Relaxed structures from a DFT study of NH3 adsorbed on amorphous SiO2 with 2.1 OSiMe3 and 2.1 OH per nm²

They can include metastable forms and reference structures, such as a clean host or a free molecule. Learned potentials proposed many of the starting structures, and made any amorphous part.

A slab (C9H39NO60Si32), relaxed in r2SCAN+rVV10 with the first 34 atoms held:
141
Lattice="12.0481 0 0 -0.1842 12.0409 0 0 0 31" pbc="T T F"
H 6.495 8.504 5
H 1.397 2.37 5.221
H 5.891 4.253 5.189
H 11.44 11.547 5.236
O 0.269 11.591 5.618
O 0.771 2.226 5.933
O 8.161 3.645 6.092
H 10.633 4.226 6.212
Si 6.606 3.958 6.436
Si 6.571 8.685 6.449
Si 0.771 0.764 6.654
O 7.192 10.182 6.744
H 2.94 4.14 6.884
Si 9.444 3.98 7.027
O 5.941 2.668 7.147
O 7.549 7.546 7.092
O 5.076 8.57 7.086
O 2.237 0.405 7.21
O 6.488 5.182 7.481
O 9.145 0.083 7.704
O 11.695 0.874 7.784
O 9.067 5.368 7.81
O 3.884 10.753 7.875
O 9.703 2.679 7.951
Si 7.654 6.183 7.968
Si 7.948 10.878 8
Si 3.326 0.06 8.346
Si 10.2 1.178 8.301
Si 4.285 9.267 8.312
O 8.806 9.659 8.647
O 2.967 8.441 8.835
O 6.863 11.426 9.101
O 5.329 9.28 9.562
O 2.308 11.819 9.685
Si 3.011 4.295 8.332
O 3.023 5.891 8.462
O 4.474 1.16 8.66
Si 5.365 2.513 8.666
O 4.378 3.739 8.991
O 1.796 3.607 9.16
O 7.315 6.457 9.522
Si 2.859 7.02 9.574
O 6.538 2.619 9.794
O 10.34 1.099 9.905
Si 9.19 9.467 10.213
O 1.422 6.795 10.287
O 10.673 10.015 10.453
O 11.732 3.262 10.577
O 4.142 7.028 10.583
Si 1.298 3.319 10.679
O 9.009 7.961 10.739
Si 7.097 11.484 10.703
O 9.04 3.16 10.811
Si 10.455 2.347 10.948
Si 4.982 8.394 10.912
Si 7.599 2.43 11.009
Si 7.676 7.059 10.974
Si 2 0.3 11.128
O 7.946 0.852 11.057
O 8.158 10.343 11.107
O 1.977 1.931 11.217
O 0.309 11.84 11.333
O 6.414 7.957 11.521
O 1.702 4.579 11.651
Si 1.169 6.121 11.745
O 5.839 11.302 11.706
Si 11.42 10.608 11.753
O 3.984 9.241 11.867
O 7.983 5.929 12.06
O 11.697 6.169 12.299
O 0.292 9.374 12.251
O 2.738 11.619 12.257
O 10.744 1.791 12.428
O 7.049 2.75 12.501
O 1.941 7.174 12.744
O 10.338 11.208 12.819
Si 3.346 10.278 12.94
Si 1.127 8.488 13.319
H 7.858 10.133 13.295
Si 5.928 11.272 13.355
Si 10.28 0.661 13.48
Si 8.437 5.827 13.629
O 8.727 0.989 13.809
Si 7.349 1.842 13.834
O 9.692 6.863 13.847
H 4.269 7.225 13.825
O 6.177 0.733 13.913
O 9.048 4.349 13.912
Si 11.262 6.53 13.851
O 2.262 9.498 13.872
O 7.104 10.296 13.873
O 4.537 10.694 13.937
H 5.145 4.651 14.305
O 0.03 7.884 14.337
H 4.168 3.177 14.388
H 5.151 8.459 14.446
H 6.402 6.667 14.493
N 4.971 7.463 14.52
H 8.594 3.903 14.643
O 7.256 6.145 14.649
O 11.139 0.725 14.83
O 11.732 5.334 14.797
C 4.672 3.942 14.985
O 7.259 2.739 15.171
H 10.431 9.659 15.261
H 4.542 7.313 15.427
H 3.906 4.477 15.553
H 0.399 2.562 15.737
H 8.968 10.525 15.744
H 1.898 3.483 15.773
H 1.165 10.875 15.827
C 10.005 10.316 16.022
Si 5.944 3.192 16.121
H 4.876 0.953 16.235
Si 10.991 11.878 16.244
C 0.95 3.324 16.291
Si -0.03 4.898 16.364
H 1.883 6.439 16.639
C 0.728 11.506 16.604
H 1.506 0.38 16.663
H 9.814 3.85 16.75
H 7.007 5.271 16.903
C 5.266 1.672 16.957
H 9.982 9.754 16.961
H 9.767 5.574 17.123
C 10.375 4.669 17.207
C 0.951 6.258 17.182
H 0.395 7.198 17.198
H 9.393 1.185 17.288
H 1.173 2.935 17.288
C 6.588 4.387 17.384
C 10.404 0.883 17.578
H 6.032 1.173 17.555
H 4.45 1.949 17.631
H 0.832 10.976 17.555
H 10.98 1.789 17.77
H 7.365 3.924 17.998
H 5.784 4.703 18.053
H 1.208 6 18.212
H 10.488 4.441 18.27
H 10.33 0.325 18.515

A slab (C9H39NO60Si32), relaxed in r2SCAN+rVV10 with the first 34 atoms held:
141
Lattice="12.0481 0 0 -0.1842 12.0409 0 0 0 31" pbc="T T F"
H 6.495 8.504 5
H 1.397 2.37 5.221
H 5.891 4.253 5.189
H 11.44 11.547 5.236
O 0.269 11.591 5.618
O 0.771 2.226 5.933
O 8.161 3.645 6.092
H 10.633 4.226 6.212
Si 6.606 3.958 6.436
Si 6.571 8.685 6.449
Si 0.771 0.764 6.654
O 7.192 10.182 6.744
H 2.94 4.14 6.884
Si 9.444 3.98 7.027
O 5.941 2.668 7.147
O 7.549 7.546 7.092
O 5.076 8.57 7.086
O 2.237 0.405 7.21
O 6.488 5.182 7.481
O 9.145 0.083 7.704
O 11.695 0.874 7.784
O 9.067 5.368 7.81
O 3.884 10.753 7.875
O 9.703 2.679 7.951
Si 7.654 6.183 7.968
Si 7.948 10.878 8
Si 3.326 0.06 8.346
Si 10.2 1.178 8.301
Si 4.285 9.267 8.312
O 8.806 9.659 8.647
O 2.967 8.441 8.835
O 6.863 11.426 9.101
O 5.329 9.28 9.562
O 2.308 11.819 9.685
Si 3.013 4.297 8.332
O 3.025 5.894 8.468
O 4.473 1.162 8.66
Si 5.366 2.514 8.668
O 4.379 3.741 8.989
O 1.799 3.614 9.164
O 7.303 6.465 9.515
Si 2.857 7.023 9.577
O 6.53 2.626 9.804
O 10.349 1.096 9.902
Si 9.177 9.463 10.217
O 1.418 6.796 10.289
O 10.669 9.991 10.451
O 11.727 3.273 10.567
O 4.132 7.04 10.595
Si 1.292 3.32 10.677
O 8.996 7.958 10.75
Si 7.098 11.498 10.705
O 9.044 3.165 10.778
Si 10.453 2.352 10.935
Si 4.982 8.4 10.918
O 7.961 0.864 11.035
Si 7.606 2.439 11.009
Si 7.667 7.048 10.973
Si 1.991 0.299 11.124
O 8.152 10.349 11.108
O 1.966 1.931 11.218
O 0.297 11.838 11.303
O 6.409 7.946 11.529
O 1.683 4.579 11.662
Si 1.158 6.124 11.744
Si 11.434 10.593 11.734
O 5.844 11.352 11.72
O 4.008 9.257 11.889
O 7.97 5.888 12.026
O 0.329 9.373 12.225
O 11.684 6.182 12.302
O 2.711 11.61 12.258
O 10.76 1.784 12.41
O 7.095 2.766 12.511
O 1.931 7.163 12.755
O 10.367 11.181 12.819
Si 3.351 10.291 12.955
Si 1.137 8.491 13.314
H 7.868 10.224 13.374
Si 5.917 11.336 13.373
Si 10.298 0.642 13.451
O 9.283 4.225 13.567
Si 8.507 5.66 13.55
O 8.74 0.927 13.757
Si 11.234 6.56 13.844
O 6.209 0.788 13.945
Si 7.417 1.875 13.855
O 9.649 6.814 13.858
H 4.653 7.335 13.866
O 2.276 9.487 13.883
O 7.053 10.298 13.884
O 4.519 10.768 13.946
H 9.969 4.134 14.237
O 0.002 7.91 14.318
H 5.809 8.425 14.271
N 5.375 7.548 14.546
O 7.33 5.734 14.62
H 6.591 6.424 14.578
H 1.931 3.353 14.652
O 11.162 0.741 14.798
O 11.638 5.356 14.834
O 7.436 2.732 15.194
H 0.515 2.565 15.342
H 4.394 3.161 15.327
H 2.591 6.246 15.252
H 4.904 7.715 15.428
H 10.229 9.769 15.373
C 1.322 3.268 15.556
H 5.087 4.772 15.559
H 1.07 10.761 15.829
H 8.853 10.758 15.874
C 4.919 3.806 16.037
Si 0.652 4.926 16.044
C 9.879 10.477 16.127
C 2.014 6.191 16.179
Si 10.994 11.962 16.25
H 1.952 2.839 16.338
H 1.622 7.185 16.403
Si 6.529 3.031 16.547
H 1.553 0.287 16.578
C 0.704 11.461 16.583
H 5.601 0.744 16.752
H 4.262 3.951 16.898
H 2.705 5.91 16.978
H 7.817 5.048 17.094
H 9.847 9.946 17.083
H 9.602 1.544 17.22
C 6.201 1.398 17.391
C 10.556 1.113 17.537
H 10.821 4.245 17.5
H 7.131 0.875 17.626
C 7.531 4.149 17.642
C 11.709 4.87 17.617
H 0.794 10.975 17.558
H 11.261 1.933 17.689
H 11.372 5.871 17.896
H 8.438 3.651 17.994
H 5.657 1.541 18.328
H 0.246 4.47 18.448
H 10.401 0.623 18.501
H 6.959 4.45 18.523

A slab (C9H39NO60Si32), relaxed in r2SCAN+rVV10 with the first 34 atoms held:
141
Lattice="12.0481 0 0 -0.1842 12.0409 0 0 0 31" pbc="T T F"
H 6.495 8.504 5
H 1.397 2.37 5.221
H 5.891 4.253 5.189
H 11.44 11.547 5.236
O 0.269 11.591 5.618
O 0.771 2.226 5.933
O 8.161 3.645 6.092
H 10.633 4.226 6.212
Si 6.606 3.958 6.436
Si 6.571 8.685 6.449
Si 0.771 0.764 6.654
O 7.192 10.182 6.744
H 2.94 4.14 6.884
Si 9.444 3.98 7.027
O 5.941 2.668 7.147
O 7.549 7.546 7.092
O 5.076 8.57 7.086
O 2.237 0.405 7.21
O 6.488 5.182 7.481
O 9.145 0.083 7.704
O 11.695 0.874 7.784
O 9.067 5.368 7.81
O 3.884 10.753 7.875
O 9.703 2.679 7.951
Si 7.654 6.183 7.968
Si 7.948 10.878 8
Si 3.326 0.06 8.346
Si 10.2 1.178 8.301
Si 4.285 9.267 8.312
O 8.806 9.659 8.647
O 2.967 8.441 8.835
O 6.863 11.426 9.101
O 5.329 9.28 9.562
O 2.308 11.819 9.685
Si 3.011 4.295 8.332
O 3.02 5.892 8.463
O 4.473 1.161 8.66
Si 5.365 2.513 8.665
O 4.378 3.739 8.991
O 1.796 3.607 9.159
O 7.315 6.457 9.522
Si 2.858 7.021 9.575
O 6.539 2.617 9.792
O 10.34 1.099 9.905
Si 9.19 9.468 10.213
O 1.421 6.795 10.29
O 10.671 10.019 10.456
O 11.732 3.263 10.578
O 4.141 7.029 10.583
Si 1.299 3.32 10.679
O 9.01 7.961 10.739
Si 7.096 11.483 10.703
O 9.039 3.161 10.809
Si 10.454 2.348 10.947
Si 4.981 8.395 10.913
Si 7.598 2.43 11.008
Si 7.675 7.061 10.973
Si 2 0.301 11.128
O 7.944 0.852 11.061
O 8.157 10.342 11.107
O 1.979 1.932 11.217
O 0.308 11.843 11.335
O 6.413 7.96 11.52
O 1.704 4.58 11.651
Si 1.171 6.122 11.749
O 5.837 11.298 11.702
Si 11.416 10.614 11.757
O 3.98 9.241 11.866
O 7.982 5.934 12.063
O 11.7 6.162 12.311
O 0.286 9.379 12.257
O 2.739 11.62 12.257
O 10.74 1.797 12.43
O 7.047 2.754 12.498
O 1.94 7.179 12.745
O 10.333 11.218 12.821
Si 3.345 10.279 12.94
Si 1.126 8.493 13.321
H 7.857 10.129 13.282
Si 5.928 11.269 13.351
Si 10.276 0.67 13.485
Si 8.428 5.845 13.635
O 8.725 1.005 13.821
Si 7.34 1.847 13.833
O 9.692 6.871 13.847
H 4.241 7.232 13.823
O 6.174 0.732 13.904
O 9.024 4.365 13.937
Si 11.261 6.533 13.859
O 2.261 9.503 13.874
O 7.11 10.3 13.867
O 4.539 10.689 13.936
H 5.142 4.639 14.174
H 4.146 3.179 14.269
O 0.031 7.887 14.34
H 6.385 6.691 14.485
N 4.941 7.462 14.523
H 5.104 8.463 14.477
O 7.249 6.188 14.648
H 8.548 3.922 14.655
O 11.138 0.731 14.834
O 11.723 5.343 14.819
C 4.642 3.954 14.86
O 7.219 2.748 15.166
H 10.454 9.663 15.276
H 3.864 4.514 15.387
H 4.516 7.279 15.425
H 8.968 10.51 15.72
H 0.402 2.611 15.818
H 1.155 10.923 15.902
H 1.884 3.552 15.963
C 10.002 10.319 16.023
Si 5.866 3.218 16.057
H 4.776 0.99 16.16
Si 10.96 11.897 16.256
C 0.902 3.382 16.409
Si 11.942 4.941 16.407
H 1.456 0.429 16.742
H 9.746 3.85 16.734
H 1.764 6.525 16.749
C 0.691 11.549 16.668
C 5.149 1.714 16.887
H 6.898 5.309 16.857
H 9.642 5.585 17.042
H 9.965 9.764 16.965
H 9.31 1.182 17.233
C 10.267 4.698 17.183
C 0.81 6.332 17.247
H 0.235 7.261 17.222
C 6.463 4.428 17.329
H 1.055 2.996 17.42
H 5.889 1.214 17.517
H 4.313 2.006 17.53
C 10.316 0.9 17.558
H 0.775 11.02 17.621
H 10.87 1.817 17.762
H 7.218 3.973 17.976
H 5.633 4.746 17.965
H 10.341 4.512 18.257
H 1.02 6.094 18.293
H 10.22 0.347 18.496

A slab (C9H39NO60Si32), relaxed in r2SCAN+rVV10 with the first 34 atoms held:
141
Lattice="12.0481 0 0 -0.1842 12.0409 0 0 0 31" pbc="T T F"
H 6.495 8.504 5
H 1.397 2.37 5.221
H 5.891 4.253 5.189
H 11.44 11.547 5.236
O 0.269 11.591 5.618
O 0.771 2.226 5.933
O 8.161 3.645 6.092
H 10.633 4.226 6.212
Si 6.606 3.958 6.436
Si 6.571 8.685 6.449
Si 0.771 0.764 6.654
O 7.192 10.182 6.744
H 2.94 4.14 6.884
Si 9.444 3.98 7.027
O 5.941 2.668 7.147
O 7.549 7.546 7.092
O 5.076 8.57 7.086
O 2.237 0.405 7.21
O 6.488 5.182 7.481
O 9.145 0.083 7.704
O 11.695 0.874 7.784
O 9.067 5.368 7.81
O 3.884 10.753 7.875
O 9.703 2.679 7.951
Si 7.654 6.183 7.968
Si 7.948 10.878 8
Si 3.326 0.06 8.346
Si 10.2 1.178 8.301
Si 4.285 9.267 8.312
O 8.806 9.659 8.647
O 2.967 8.441 8.835
O 6.863 11.426 9.101
O 5.329 9.28 9.562
O 2.308 11.819 9.685
Si 3.012 4.296 8.332
O 3.018 5.892 8.459
O 4.473 1.161 8.66
Si 5.363 2.514 8.664
O 4.381 3.742 8.99
O 1.801 3.604 9.162
O 7.318 6.459 9.52
Si 2.856 7.02 9.573
O 6.542 2.615 9.784
O 10.339 1.1 9.906
Si 9.187 9.475 10.215
O 1.416 6.79 10.282
O 10.664 10.034 10.467
O 11.735 3.262 10.569
O 4.142 7.025 10.576
Si 1.302 3.318 10.681
O 9.012 7.969 10.741
Si 7.093 11.496 10.699
O 9.04 3.165 10.804
Si 10.455 2.353 10.942
Si 4.984 8.386 10.915
Si 7.599 2.438 11.002
Si 7.683 7.059 10.97
Si 2.006 0.297 11.133
O 7.949 0.859 11.063
O 8.146 10.346 11.11
O 1.982 1.93 11.221
O 0.311 11.848 11.345
O 6.42 7.952 11.52
O 1.693 4.582 11.653
Si 1.162 6.125 11.746
O 5.825 11.327 11.691
Si 11.41 10.627 11.769
O 3.992 9.242 11.866
O 8.023 5.922 12.039
O 11.689 6.163 12.313
O 0.268 9.392 12.285
O 2.744 11.61 12.259
O 10.742 1.809 12.428
O 7.033 2.77 12.484
O 1.923 7.189 12.732
O 10.321 11.236 12.827
Si 3.358 10.268 12.946
H 7.843 10.189 13.162
Si 1.127 8.495 13.327
Si 5.918 11.31 13.336
Si 10.263 0.691 13.484
Si 8.45 5.814 13.61
O 8.719 1.044 13.825
Si 7.331 1.886 13.831
O 7.163 10.388 13.819
O 6.165 0.765 13.907
O 9.046 4.321 13.85
Si 11.265 6.533 13.863
O 9.688 6.863 13.878
O 2.268 9.499 13.879
O 4.554 10.698 13.936
H 4.169 3.341 14.295
H 5.14 4.826 14.339
O 0.032 7.884 14.351
O 7.222 6.113 14.583
H 8.691 3.922 14.656
O 11.122 0.749 14.839
O 11.72 5.336 14.819
C 4.652 4.069 14.953
H 7.096 6.972 15.108
O 7.213 2.782 15.165
H 6.947 9.105 15.32
H 10.397 9.674 15.272
H 3.867 4.564 15.531
H 8.951 10.579 15.738
H 0.43 2.59 15.775
H 1.149 10.896 15.828
H 1.905 3.545 15.894
N 6.797 8.33 15.963
C 9.979 10.342 16.027
H 4.747 1.053 16.147
Si 5.885 3.259 16.082
Si 10.978 11.902 16.246
H 5.834 8.38 16.275
C 0.936 3.359 16.362
Si 11.964 4.909 16.394
C 0.71 11.519 16.611
H 1.49 0.391 16.683
H 9.777 3.786 16.713
H 1.765 6.509 16.764
H 7.389 8.482 16.77
C 5.152 1.745 16.888
H 6.985 5.293 16.935
H 9.658 5.516 17.041
H 9.944 9.792 16.973
C 10.292 4.634 17.171
H 9.369 1.186 17.305
C 0.815 6.294 17.26
H 0.228 7.215 17.254
H 1.117 2.966 17.366
C 6.536 4.409 17.389
H 5.896 1.21 17.484
C 10.384 0.891 17.589
H 4.338 2.034 17.558
H 0.808 10.977 17.556
H 10.952 1.801 17.787
H 7.289 3.917 18.008
H 5.724 4.733 18.046
H 10.365 4.434 18.243
H 1.03 6.037 18.3
H 10.318 0.327 18.523

A slab (C9H36O60Si32), relaxed in r2SCAN+rVV10 with the first 34 atoms held:
137
Lattice="12.0481 0 0 -0.1842 12.0409 0 0 0 31" pbc="T T F"
H 6.495 8.504 5
H 1.397 2.37 5.221
H 5.891 4.253 5.189
H 11.44 11.547 5.236
O 0.269 11.591 5.618
O 0.771 2.226 5.933
O 8.161 3.645 6.092
H 10.633 4.226 6.212
Si 6.606 3.958 6.436
Si 6.571 8.685 6.449
Si 0.771 0.764 6.654
O 7.192 10.182 6.744
H 2.94 4.14 6.884
Si 9.444 3.98 7.027
O 5.941 2.668 7.147
O 7.549 7.546 7.092
O 5.076 8.57 7.086
O 2.237 0.405 7.21
O 6.488 5.182 7.481
O 9.145 0.083 7.704
O 11.695 0.874 7.784
O 9.067 5.368 7.81
O 3.884 10.753 7.875
O 9.703 2.679 7.951
Si 7.654 6.183 7.968
Si 7.948 10.878 8
Si 3.326 0.06 8.346
Si 10.2 1.178 8.301
Si 4.285 9.267 8.312
O 8.806 9.659 8.647
O 2.967 8.441 8.835
O 6.863 11.426 9.101
O 5.329 9.28 9.562
O 2.308 11.819 9.685
Si 3.014 4.299 8.332
O 3.022 5.895 8.467
O 4.472 1.163 8.66
Si 5.366 2.514 8.668
O 4.38 3.743 8.989
O 1.799 3.615 9.164
O 7.3 6.468 9.513
Si 2.857 7.024 9.578
O 6.533 2.625 9.801
O 10.347 1.097 9.903
Si 9.185 9.471 10.214
O 1.416 6.795 10.289
O 10.674 10.004 10.452
O 11.729 3.274 10.564
O 4.134 7.038 10.59
Si 1.295 3.322 10.678
O 9.001 7.963 10.743
Si 7.097 11.496 10.706
O 9.044 3.167 10.785
Si 10.455 2.354 10.934
Si 4.977 8.402 10.922
O 7.956 0.863 11.043
Si 7.604 2.439 11.009
Si 7.664 7.065 10.96
Si 2.002 0.302 11.129
O 8.159 10.352 11.106
O 1.971 1.935 11.218
O 0.307 11.843 11.319
O 6.409 7.951 11.53
O 1.682 4.582 11.663
Si 1.161 6.129 11.749
Si 11.43 10.606 11.742
O 5.849 11.335 11.722
O 3.994 9.261 11.875
O 7.976 5.9 12.014
O 0.309 9.377 12.24
O 11.688 6.174 12.32
O 2.731 11.621 12.261
O 10.758 1.799 12.415
O 7.085 2.774 12.507
O 1.926 7.176 12.751
O 10.353 11.201 12.816
Si 3.364 10.294 12.956
Si 1.143 8.504 13.318
H 7.904 10.252 13.333
Si 5.938 11.315 13.377
Si 10.293 0.66 13.458
Si 8.513 5.728 13.533
O 9.205 4.268 13.654
O 8.743 0.971 13.78
O 9.655 6.866 13.836
O 6.206 0.778 13.933
Si 7.394 1.882 13.854
Si 11.241 6.582 13.853
O 2.274 9.506 13.881
O 7.115 10.327 13.881
O 4.542 10.742 13.946
H 9.914 4.196 14.304
O 0.016 7.918 14.332
O 7.297 5.901 14.592
H 6.859 6.756 14.61
O 11.166 0.747 14.8
H 1.892 3.38 14.764
O 11.581 5.378 14.864
O 7.369 2.76 15.182
H 4.32 3.129 15.329
H 0.449 2.596 15.4
H 2.521 6.299 15.359
H 10.254 9.772 15.393
H 5.021 4.74 15.519
C 1.249 3.297 15.644
H 1.08 10.775 15.847
H 8.867 10.755 15.876
C 4.849 3.788 16.023
Si 0.57 4.958 16.106
C 9.893 10.484 16.14
C 1.923 6.225 16.27
Si 11.001 11.975 16.255
H 1.849 2.867 16.45
Si 6.457 3.016 16.541
H 1.526 7.215 16.501
H 1.558 0.312 16.575
C 0.712 11.484 16.592
H 5.561 0.717 16.73
H 4.192 3.963 16.878
H 7.731 5.046 17.106
H 2.6 5.939 17.079
H 9.859 9.962 17.1
H 9.603 1.561 17.211
C 6.154 1.374 17.37
C 10.555 1.132 17.535
H 10.705 4.265 17.515
H 7.094 0.862 17.595
C 7.446 4.14 17.645
C 11.577 4.91 17.647
H 0.805 11.011 17.573
H 11.259 1.953 17.685
H 11.212 5.909 17.896
H 8.355 3.649 17.999
H 5.615 1.502 18.312
H 10.395 0.647 18.5
H 6.869 4.435 18.524
H 0.093 4.537 18.505
